Relaxed structures: Si/Si0.9375Sn0.0625 on Si(001)

Each layer is strained to the substrate's lattice, and an alloy is one quasirandom cell.

A superlattice of the two layers (Si94Sn2), relaxed in r2SCAN:
96
Lattice="7.682 0 0 0 7.682 0 0 0 32.9422" pbc="T T T"
Si 3.844 3.844 0.643
Si -0.001 3.856 0.666
Si 3.848 7.681 0.654
Si 7.677 7.669 0.677
Si 1.927 3.848 2.017
Si 5.757 3.848 2.021
Si 1.927 7.677 2.021
Si 5.757 7.677 2.032
Si 1.923 1.922 3.378
Si 5.76 1.924 3.383
Si 1.927 5.761 3.388
Si 5.756 5.76 3.393
Si 0.002 1.922 4.743
Si 3.841 1.922 4.746
Si 0.002 5.761 4.747
Si 3.841 5.761 4.758
Si 0.001 0.001 6.108
Si 3.841 0.003 6.113
Si 0.001 3.841 6.109
Si 3.841 3.839 6.114
Si 1.92 0.001 7.474
Si 5.763 0.001 7.474
Si 1.92 3.84 7.474
Si 5.763 3.84 7.474
Si 1.92 1.921 8.837
Si 5.762 1.921 8.838
Si 1.92 5.761 8.836
Si 5.762 5.761 8.837
Si 0.001 1.921 10.2
Si 3.84 1.921 10.2
Si 0.001 5.76 10.2
Si 3.84 5.76 10.2
Si 0.002 0 11.56
Si 3.838 0 11.561
Si 0.001 3.84 11.564
Si 3.84 3.841 11.565
Si 1.919 0.001 12.927
Si 5.762 0.001 12.916
Si 1.919 3.84 12.931
Si 5.762 3.84 12.927
Si 1.919 1.918 14.296
Si 5.762 1.914 14.285
Si 1.918 5.763 14.291
Si 5.764 5.767 14.28
Si 3.846 5.767 15.642
Si 3.846 1.914 15.653
Si 7.676 1.914 15.657
Si 7.676 5.766 15.653
Si 3.854 3.846 16.997
Si 7.667 3.842 17.008
Si 3.842 7.675 17.02
Si 7.679 7.679 17.031
Si 1.925 3.846 18.331
Si 5.754 3.846 18.39
Si 1.925 7.675 18.39
Si 5.755 7.676 18.397
Si 1.934 1.952 19.704
Si 1.921 5.727 19.729
Si 5.746 1.922 19.751
Si 5.758 5.758 19.775
Si 0.021 1.944 21.055
Si 3.817 1.943 21.117
Si 0.02 5.734 21.117
Si 3.817 5.735 21.124
Si 0.111 0.03 22.379
Si 3.721 0 22.43
Si 0.002 3.803 22.492
Si 3.838 3.837 22.539
Si 1.891 0.029 23.876
Sn 5.779 0.026 23.893
Si 1.897 3.817 23.887
Si 5.785 3.805 23.895
Si 1.805 5.765 25.19
Si 1.915 1.926 25.308
Si 5.888 5.635 25.308
Si 5.759 2.037 25.426
Si 0.024 1.944 26.729
Si 3.812 1.95 26.74
Si 0.036 5.738 26.721
Sn 3.816 5.744 26.724
Si 0.005 0.003 28.076
Si 0.038 3.839 28.124
Si 3.841 0.12 28.186
Si 3.811 3.73 28.237
Si 1.898 0.025 29.499
Si 5.788 0.025 29.492
Si 5.789 3.821 29.499
Si 1.897 3.82 29.561
Si 5.765 5.765 30.841
Si 1.889 1.907 30.912
Si 5.796 1.921 30.887
Si 1.92 5.777 30.865
Si 3.848 1.916 32.226
Si 3.848 5.768 32.219
Si 7.678 5.769 32.226
Si 7.677 1.916 32.286
